Relaxed point defects in ThMo2O8 (P212121)

Each is one defect in a periodic cell, named by the atoms that it adds and removes. Nearby atoms may have rearranged, and its site needn't be the most stable one. Unless it was free, the lattice is the bulk crystal's, which may come from another functional.

One interstitial Ru atom (Mo16O64RuTh8, charge +2), loosely relaxed in r2SCAN:
89
Lattice="9.7143 -6.1574 0 9.7143 6.1574 0 0 0 12.3245" pbc="T T T"
O 6.197 0.778 0.113
O 11.893 -1.589 0.759
O 11.845 4.445 0.79
O 8.649 -2.958 0.942
O 9.084 0.408 0.991
Mo 9.99 1.939 1.089
O 8.8 3.244 1.094
Mo 9.858 -4.168 1.208
O 9.169 -5.785 1.256
Ru 12.292 -3.575 1.364
O 4.889 -1.371 1.526
Th 17.054 -1.112 1.515
Th 7.272 -1.027 1.496
O 14.652 -0.87 1.483
Mo 3.23 -1.047 1.989
Mo 13.099 -1.242 2.146
O 2.958 0.72 2.161
O 10.935 2.053 2.586
O 10.766 -3.668 2.761
O 13.358 -2.845 3.012
O 6.589 0.621 2.952
O 16.472 0.6 2.974
O 6.665 -2.727 3.095
O 6.436 3.461 3.124
O 12.574 -0.041 3.282
O 8.802 -1.147 3.36
O 12.614 4.261 3.49
O 8.773 4.878 3.458
Mo 6.271 1.958 4.044
Mo 16.1 1.968 4.012
O 14.396 1.878 4.494
Th 12.091 2.178 4.655
Th 12.099 -3.963 4.834
O 1.013 0.307 4.819
O 4.681 1.65 4.767
Mo 9.448 -0.981 4.983
O 10.447 0.46 4.994
Mo 9.568 5.113 4.994
O 7.454 1.875 5.34
O 7.472 -4.282 5.397
O 10.47 -2.425 5.363
O 10.417 3.601 5.413
O 13.207 -2.227 6.106
O 8.17 -0.754 6.161
O 18.113 -0.651 6.23
O 13.149 3.831 6.274
O 12.331 1.162 6.815
O 15.245 -0.316 6.947
O 2.661 1.2 6.928
O 5.429 -0.342 7.144
O 5.95 -3.175 7.28
Mo 14.443 -1.853 7.314
O 5.933 3.028 7.267
Mo 4.696 -1.952 7.424
Th 7.194 1.065 7.643
O 9.56 1.261 7.579
Th 17.012 1.081 7.686
O 9.687 -4.836 7.826
Mo 11.2 1.069 8.164
Mo 11.337 -5.115 8.354
O 13.785 -1.847 8.949
O 11.393 -0.464 9.016
O 4.099 -2.015 9.078
O 17.488 -0.748 9.068
O 7.819 -0.615 9.1
O 1.796 -0.531 9.09
O 11.563 2.392 9.26
O 7.941 -3.467 9.4
O 7.962 2.567 9.385
O 11.845 -3.865 9.498
O 15.393 1.108 9.504
O 5.446 1.368 9.76
Mo 8.162 -1.937 10.219
Mo 8.144 4.112 10.206
Th 12.173 -1.936 10.7
O 9.823 -1.804 10.824
Th 12.179 3.997 10.802
O 9.786 4.334 10.797
Mo 14.815 1.088 11.159
O 13.57 -0.186 11.272
O 3.72 -0.165 11.428
Mo 4.865 1.177 11.383
O 13.971 2.615 11.517
O 7.025 -1.777 11.552
O 7.029 4.242 11.58
O 13.688 -3.474 12.039
O 11.042 2.064 12.022
O 11.065 -4.163 12.156
O 16.139 0.773 12.264

One interstitial Ru atom (Mo16O64RuTh8, charge +4, atomic moments summing to 1.9 μB), loosely relaxed in r2SCAN:
89
Lattice="9.7143 -6.1574 0 9.7143 6.1574 0 0 0 12.3245" pbc="T T T"
O 16.058 0.814 0.128
O 11.776 4.451 0.802
O 11.76 -1.357 1.037
O 8.621 3.004 1.039
O 9.233 -5.622 1.082
O 9.161 -2.84 1.156
O 9.237 0.06 1.193
Mo 9.913 1.831 1.181
Mo 10.43 -4.394 1.344
O 14.722 -1.259 1.371
Th 6.961 -1.104 1.356
Th 17.075 -1.094 1.491
O 4.64 -0.897 1.71
Ru 10.108 -1.521 2.097
Mo 2.928 -0.919 2.072
Mo 13.215 -0.996 2.195
O 2.162 0.763 2.288
O 10.735 2.093 2.701
O 6.528 -2.861 2.796
O 6.886 0.629 2.831
O 10.737 -3.244 2.894
O 12.99 0.579 2.882
O 16.277 0.428 3.07
O 6.539 3.434 3.152
O 8.957 4.964 3.257
O 8.723 -1.421 3.437
O 13.098 -2.141 3.484
O 12.437 4.283 3.506
Mo 6.295 1.883 3.932
Mo 16.051 1.945 3.945
O 4.567 1.551 4.273
O 14.431 2.007 4.624
Th 12.101 2.216 4.746
Th 12.142 -3.929 4.845
O 10.539 0.218 4.863
O 0.986 0.361 4.868
Mo 9.562 5.148 4.905
Mo 9.443 -1.117 5.137
O 7.487 -4.168 5.264
O 7.242 1.76 5.396
O 10.369 3.622 5.38
O 10.391 -2.508 5.649
O 17.982 -0.64 6.006
O 13.222 -2.322 6.218
O 8.208 -0.762 6.278
O 13.109 3.812 6.278
O 12.267 1.099 6.804
O 2.719 1.188 6.916
O 5.496 -0.43 7.008
O 15.221 -0.312 6.968
O 5.923 -3.253 7.299
Mo 4.711 -1.981 7.39
Mo 14.474 -1.866 7.378
O 5.995 3.05 7.366
O 9.695 -4.964 7.65
Th 17.022 1.036 7.643
O 9.553 1.217 7.653
Th 7.165 1.043 7.754
Mo 11.2 1.003 8.217
Mo 11.32 -5.112 8.292
O 17.604 -0.821 8.946
O 13.826 -1.822 9.013
O 11.406 -0.532 9.043
O 4.133 -1.954 9.051
O 1.817 -0.485 9.112
O 7.871 -0.707 9.181
O 8.105 -3.549 9.33
O 11.624 2.311 9.317
O 11.672 -3.773 9.397
O 5.472 1.013 9.505
O 7.909 2.522 9.519
O 15.507 1.031 9.628
Mo 8.258 -2.062 10.229
Mo 8.195 4.122 10.191
Th 12.264 -1.995 10.746
Th 12.21 4.006 10.742
O 9.845 4.278 10.788
O 9.883 -1.867 10.889
Mo 4.92 1.068 11.163
Mo 14.817 1.092 11.239
O 13.539 -0.156 11.393
O 3.654 -0.146 11.403
O 4.225 2.666 11.507
O 13.991 2.655 11.509
O 7.102 -2.052 11.597
O 7.105 4.427 11.551
O 11.245 -4.033 12.217
O 11.017 2.026 12.197
O 6.254 0.662 12.266

One interstitial Ru atom (Mo16O64RuTh8), loosely relaxed in r2SCAN:
89
Lattice="9.7143 -6.1574 0 9.7143 6.1574 0 0 0 12.3245" pbc="T T T"
O 6.201 0.977 0.538
O 2.202 -1.333 0.801
O 11.831 -1.277 0.843
O 18.846 0.363 0.837
O 8.582 -2.978 0.926
O 9.055 0.446 0.855
Ru 5.344 2.776 1.032
O 8.929 3.296 1.013
Mo 9.858 -4.192 1.109
Mo 10.029 1.93 1.118
O 14.68 -1.402 1.412
Th 17.092 -1.116 1.369
O 4.961 -1.315 1.502
Th 7.342 -1.054 1.522
Mo 13.02 -1.171 2.141
Mo 3.337 -1.093 2.135
O 10.708 1.923 2.749
O 6.587 3.085 2.674
O 10.483 -4.107 2.752
O 12.993 0.401 2.91
O 3.091 0.462 2.918
O 16.307 0.552 2.854
O 6.688 -2.766 3.163
O 8.993 -1.163 3.272
O 6.542 0.243 3.306
O 12.758 3.795 3.323
O 12.559 -2.302 3.42
O 8.647 4.858 3.458
Mo 6.233 1.845 3.962
Mo 16.124 1.876 4
Th 11.974 -4.132 4.666
O 14.506 1.82 4.695
O 4.621 1.918 4.653
Th 12.158 2.016 4.67
Mo 9.556 -1.113 4.939
O 0.929 0.093 4.951
O 10.839 0.096 5.027
Mo 9.47 4.926 5.014
O 7.567 -4.507 5.318
O 7.363 2.052 5.302
O 10.378 3.413 5.317
O 10.245 -2.698 5.387
O 8.264 -0.637 6.019
O 13.207 3.914 6.18
O 13.054 -2.261 6.263
O 8.332 5.261 6.299
O 2.62 1.21 6.908
O 15.25 -0.456 6.997
O 5.515 -0.293 7.031
O 12.462 1.235 6.95
O 6.002 -3.139 7.203
Mo 4.755 -1.888 7.33
Mo 14.334 -1.945 7.4
O 5.757 2.857 7.373
O 9.679 1.267 7.542
Th 16.946 1.043 7.631
Th 7.294 1.125 7.617
O 9.604 -4.816 7.681
Mo 11.242 -5.041 8.29
Mo 11.281 1.151 8.26
O 7.899 -0.698 8.923
O 4.123 -1.919 8.972
O 13.709 -1.863 9.043
O 17.788 -0.524 9.096
O 1.752 -0.411 9.124
O 11.43 -0.343 9.172
O 8.185 2.763 9.157
O 11.575 2.515 9.341
O 11.627 -3.723 9.401
O 7.828 -3.489 9.488
O 15.346 1.005 9.458
O 6.017 1.279 9.839
Mo 8.363 4.228 10.118
Mo 8.11 -1.908 10.19
O 9.753 -1.785 10.808
Th 12.308 4.171 10.842
Th 12.115 -1.972 10.857
O 9.95 4.345 10.864
Mo 14.768 1.097 11.12
O 13.487 -0.099 11.318
O 3.865 -0.02 11.312
Mo 5.124 1.246 11.356
O 14.052 2.704 11.429
O 7.159 4.293 11.395
O 6.979 -1.518 11.501
O 13.912 -3.29 11.679
O 11.265 2.162 12.226
O 11.105 -3.865 12.251
O 16.047 0.737 12.258

One interstitial Ru atom (Mo16O64RuTh8, charge -2), loosely relaxed in r2SCAN:
89
Lattice="9.7143 -6.1574 0 9.7143 6.1574 0 0 0 12.3245" pbc="T T T"
O 6.209 0.819 0.067
O 16.006 0.828 0.096
O 11.51 -3.686 0.176
Ru 2.422 0.554 0.232
O 8.989 0.359 0.742
O 11.849 4.681 0.678
O 11.91 -1.04 0.808
O 8.992 -2.883 0.919
O 18.695 0.43 0.938
O 8.701 3.212 0.984
Mo 9.865 1.881 1.066
Mo 10.073 -4.326 1.311
O 14.665 -1.33 1.494
Th 7.384 -1.17 1.473
Th 17.068 -1.051 1.479
O 4.982 -1.139 1.593
Mo 13.055 -1.033 2.144
Mo 3.309 -0.791 2.062
O 10.505 1.834 2.697
O 10.508 -4.254 3.005
O 6.677 -2.85 3.007
O 12.971 0.511 2.981
O 6.78 0.602 2.982
O 16.219 0.454 3.052
O 12.479 3.868 3.108
O 6.786 3.468 3.175
O 12.645 -2.336 3.265
O 8.877 -1.211 3.354
O 3.211 0.407 3.41
O 8.924 5.153 3.367
Mo 16.093 1.909 4.029
Mo 6.49 1.972 4.059
Th 12.088 2.233 4.504
O 4.854 1.997 4.687
O 14.481 1.984 4.702
Th 12.143 -4.087 4.76
Mo 9.531 -1.089 4.992
O 10.678 0.244 4.996
Mo 9.517 5.087 5.019
O 7.555 -4.343 5.345
O 1.008 0.185 5.253
O 10.282 3.504 5.32
O 10.403 -2.591 5.412
O 7.56 1.82 5.453
O 13.114 3.926 6.112
O 13.164 -2.216 6.172
O 8.251 -0.794 6.154
O 17.936 -0.778 6.172
O 12.308 1.31 6.835
O 5.455 -0.399 7.004
O 15.203 -0.322 7.013
O 2.753 1.298 7.041
O 5.898 -3.237 7.226
Mo 4.656 -1.973 7.301
Mo 14.412 -1.892 7.35
O 5.924 2.994 7.288
Th 16.996 1.05 7.634
O 9.655 -4.852 7.658
Th 7.151 1.023 7.734
O 9.529 1.201 7.652
Mo 11.205 1.06 8.187
Mo 11.273 -5.085 8.324
O 3.988 -2.034 8.91
O 13.742 -1.92 8.964
O 17.583 -0.758 8.979
O 11.483 -0.474 8.996
O 7.834 -0.76 9.061
O 1.692 -0.509 9.055
O 8.053 -3.577 9.397
O 11.496 2.349 9.354
O 7.931 2.559 9.457
O 11.583 -3.862 9.562
O 5.564 1.063 9.566
O 15.512 1.106 9.552
Mo 8.213 -2.034 10.217
Mo 8.133 4.145 10.194
O 9.854 -1.787 10.784
Th 12.137 4.023 10.841
O 9.751 4.323 10.83
Th 12.237 -2.02 10.901
O 3.842 -0.33 11.163
O 13.577 -0.116 11.229
Mo 14.814 1.136 11.172
Mo 4.938 1.159 11.259
O 14.094 -3.267 11.391
O 7.048 -1.898 11.54
O 13.995 2.678 11.469
O 6.991 4.409 11.509
O 11.113 2.102 12.188

One interstitial Ru atom (Mo16O64RuTh8, charge -1, atomic moments summing to 0.9 μB), loosely relaxed in r2SCAN:
89
Lattice="9.7143 -6.1574 0 9.7143 6.1574 0 0 0 12.3245" pbc="T T T"
O 6.193 1.006 0.512
O 2.208 -1.313 0.808
O 11.789 -1.257 0.825
O 18.82 0.346 0.846
O 9.1 0.443 0.822
O 8.581 -2.987 0.949
Ru 5.307 2.806 0.966
O 8.921 3.29 1.009
Mo 9.847 -4.212 1.117
Mo 10.035 1.936 1.122
O 14.633 -1.373 1.354
Th 17.055 -1.155 1.386
O 4.975 -1.312 1.513
Th 7.36 -1.014 1.56
Mo 3.35 -1.093 2.141
Mo 12.989 -1.149 2.117
O 6.485 3.112 2.631
O 10.5 -4.14 2.748
O 10.688 1.927 2.763
O 12.986 0.427 2.887
O 3.126 0.461 2.928
O 16.299 0.547 2.859
O 6.681 -2.77 3.169
O 6.755 0.317 3.227
O 9.057 -1.235 3.273
O 12.764 3.789 3.323
O 12.513 -2.263 3.403
O 8.638 4.843 3.471
Mo 6.272 1.877 4
Mo 16.12 1.874 4.003
Th 12.057 -4.13 4.663
O 14.5 1.82 4.697
O 4.611 2.022 4.683
Th 12.149 2.007 4.671
Mo 9.594 -1.154 4.945
O 0.941 0.084 4.935
O 10.859 0.084 5.035
Mo 9.477 4.927 5.017
O 7.565 -4.502 5.322
O 10.385 3.411 5.324
O 10.292 -2.731 5.407
O 7.368 1.952 5.446
O 8.296 -0.71 6.026
O 13.18 3.899 6.183
O 13.022 -2.233 6.303
O 8.352 5.277 6.313
O 2.624 1.179 6.909
O 15.261 -0.449 6.996
O 5.497 -0.318 7.007
O 12.469 1.229 6.953
O 5.979 -3.157 7.203
Mo 4.737 -1.898 7.325
Mo 14.32 -1.925 7.419
O 5.713 2.864 7.415
Th 16.945 1.043 7.633
Th 7.287 1.129 7.582
O 9.688 1.255 7.567
O 9.605 -4.797 7.693
Mo 11.244 -5.045 8.287
Mo 11.292 1.149 8.269
O 7.878 -0.723 8.913
O 4.116 -1.907 8.973
O 13.705 -1.817 9.065
O 17.798 -0.483 9.126
O 1.735 -0.418 9.125
O 8.179 2.805 9.119
O 11.431 -0.345 9.182
O 11.593 2.511 9.35
O 11.656 -3.731 9.39
O 7.793 -3.507 9.487
O 15.32 0.997 9.451
O 6.026 1.272 9.818
Mo 8.369 4.242 10.114
Mo 8.09 -1.921 10.184
O 9.742 -1.811 10.782
Th 12.101 -1.975 10.861
Th 12.314 4.181 10.853
O 9.96 4.328 10.864
Mo 14.758 1.097 11.117
O 13.465 -0.083 11.326
O 3.868 -0.038 11.308
Mo 5.119 1.249 11.329
O 14.059 2.712 11.431
O 7.167 4.283 11.391
O 6.982 -1.515 11.506
O 13.871 -3.302 11.597
O 11.086 -3.88 12.247
O 16.041 0.727 12.245
O 11.291 2.187 12.251

One interstitial Ru atom (Mo16O64RuTh8, charge +1, atomic moments summing to 0.9 μB), loosely relaxed in r2SCAN:
89
Lattice="9.7143 -6.1574 0 9.7143 6.1574 0 0 0 12.3245" pbc="T T T"
O 6.246 0.968 0.361
O 2.229 -1.316 0.818
O 11.825 -1.228 0.84
Ru 5.453 2.82 0.797
O 9.183 -5.749 0.895
O 8.639 -2.939 0.92
O 9.019 0.557 0.888
Mo 9.922 -4.139 1.128
O 8.988 3.42 1.147
Mo 10.032 2.006 1.17
O 14.68 -1.387 1.348
Th 17.139 -0.999 1.439
O 5 -1.273 1.524
Th 7.382 -1.04 1.503
Mo 3.368 -1.051 2.144
Mo 13.045 -1.087 2.102
O 6.526 3.073 2.591
O 10.544 -4.019 2.764
O 16.288 0.645 2.831
O 10.739 1.943 2.78
O 3.137 0.531 2.89
O 13 0.459 2.89
O 6.776 -2.699 3.227
O 9.069 -1.111 3.224
O 12.72 -2.31 3.32
O 6.613 0.299 3.283
O 12.777 3.868 3.355
O 8.517 4.897 3.562
Mo 6.334 1.888 3.963
Mo 16.144 1.938 4.03
O 4.722 1.919 4.636
Th 12.027 -4.106 4.676
O 14.51 1.908 4.677
Th 12.167 2.08 4.709
Mo 9.59 -1.086 4.903
O 0.887 0.159 4.909
O 10.865 0.124 5.031
Mo 9.452 4.983 5.061
O 10.295 -2.671 5.337
O 7.458 2.108 5.287
O 10.385 3.48 5.31
O 7.547 -4.534 5.36
O 8.269 -0.631 5.962
O 13.076 -2.33 6.207
O 13.165 3.886 6.229
O 8.391 5.283 6.42
O 15.24 -0.481 6.934
O 2.547 1.16 6.893
O 5.506 -0.35 7.028
O 12.451 1.238 6.97
O 5.967 -3.19 7.232
Mo 14.347 -1.973 7.356
Mo 4.732 -1.931 7.369
O 5.789 2.843 7.367
O 9.663 1.272 7.53
Th 7.289 1.053 7.583
Th 16.912 0.992 7.688
O 9.558 -4.87 7.831
Mo 11.234 -5.085 8.328
Mo 11.257 1.137 8.263
O 7.919 -0.774 8.88
O 4.106 -1.948 9.014
O 13.698 -1.842 8.982
O 17.443 -0.684 9.242
O 1.756 -0.451 9.166
O 11.398 -0.369 9.158
O 8.124 2.636 9.254
O 11.684 -3.764 9.409
O 15.218 1.05 9.416
O 11.533 2.484 9.368
O 7.773 -3.548 9.535
O 5.945 1.105 9.692
Mo 8.105 -1.954 10.179
Mo 8.186 4.087 10.23
Th 12.113 -1.967 10.818
O 9.757 -1.854 10.783
Th 12.235 4.117 10.863
O 9.805 4.339 10.863
Mo 14.748 1.099 11.106
Mo 5.105 1.16 11.228
O 3.838 -0.061 11.313
O 13.476 -0.106 11.322
O 13.971 -3.33 11.458
O 6.998 -1.51 11.493
O 14.03 2.69 11.479
O 7.04 3.973 11.61
O 16.09 0.678 12.165
O 11.246 2.22 12.246
O 11.183 -3.84 12.277

One interstitial Ru atom (Mo16O64RuTh8, charge +3, atomic moments summing to 1 μB), loosely relaxed in r2SCAN:
89
Lattice="9.7143 -6.1574 0 9.7143 6.1574 0 0 0 12.3245" pbc="T T T"
O 16.069 0.817 0.122
O 11.829 4.484 0.803
O 11.814 -1.412 0.983
O 8.604 3.02 1.01
O 9.232 -5.603 1.113
O 9.155 -2.833 1.204
Mo 9.927 1.879 1.179
Mo 10.363 -4.298 1.344
O 9.293 0.124 1.274
O 14.724 -1.241 1.369
Th 7.037 -1.135 1.42
Th 17.077 -1.082 1.478
O 4.677 -0.818 1.745
Mo 2.956 -0.866 2.089
Ru 10.172 -1.466 2.208
Mo 13.195 -1.016 2.177
O 2.16 0.784 2.306
O 10.747 2.232 2.681
O 6.398 -2.904 2.781
O 12.924 0.575 2.832
O 6.898 0.656 2.836
O 10.768 -3.226 2.94
O 16.273 0.405 3.08
O 6.533 3.451 3.143
O 8.949 4.952 3.259
O 8.582 -1.484 3.427
O 13.132 -2.145 3.496
O 12.47 4.315 3.521
Mo 6.294 1.903 3.931
Mo 16.006 1.916 3.948
O 4.574 1.553 4.278
O 10.52 0.211 4.682
O 14.394 1.921 4.655
Th 12.076 2.212 4.704
Th 12.131 -3.915 4.817
O 0.97 0.356 4.881
Mo 9.552 5.145 4.905
Mo 9.42 -1.121 5.038
O 7.456 -4.157 5.254
O 7.241 1.794 5.399
O 10.357 3.619 5.388
O 10.373 -2.496 5.602
O 17.962 -0.638 5.997
O 13.207 -2.331 6.248
O 8.232 -0.712 6.219
O 13.105 3.787 6.288
O 12.22 1.055 6.76
O 2.706 1.187 6.918
O 5.496 -0.442 6.989
O 15.213 -0.331 6.997
O 5.919 -3.262 7.311
Mo 4.706 -1.987 7.391
Mo 14.46 -1.888 7.407
O 5.981 3.025 7.386
Th 17.017 1.027 7.635
O 9.684 -4.965 7.65
Th 7.172 1.022 7.739
O 9.551 1.195 7.692
Mo 11.213 0.994 8.219
Mo 11.313 -5.111 8.293
O 17.614 -0.832 8.928
O 13.819 -1.854 9.042
O 4.136 -1.94 9.052
O 1.815 -0.482 9.119
O 11.444 -0.511 9.088
O 7.846 -0.744 9.168
O 11.66 2.336 9.273
O 11.66 -3.774 9.401
O 8.089 -3.579 9.356
O 5.516 0.992 9.507
O 7.916 2.517 9.514
O 15.513 1.015 9.618
Mo 8.246 -2.08 10.239
Mo 8.195 4.118 10.182
Th 12.259 -2.037 10.814
Th 12.21 4.006 10.762
O 9.842 4.281 10.788
O 9.878 -1.874 10.872
Mo 4.974 1.039 11.172
Mo 14.825 1.082 11.23
O 3.708 -0.177 11.389
O 13.557 -0.167 11.377
O 4.265 2.634 11.512
O 13.994 2.643 11.492
O 7.093 4.437 11.528
O 7.114 -2.057 11.624
O 11.27 -4.03 12.236
O 11.021 2.054 12.173
O 6.312 0.636 12.266
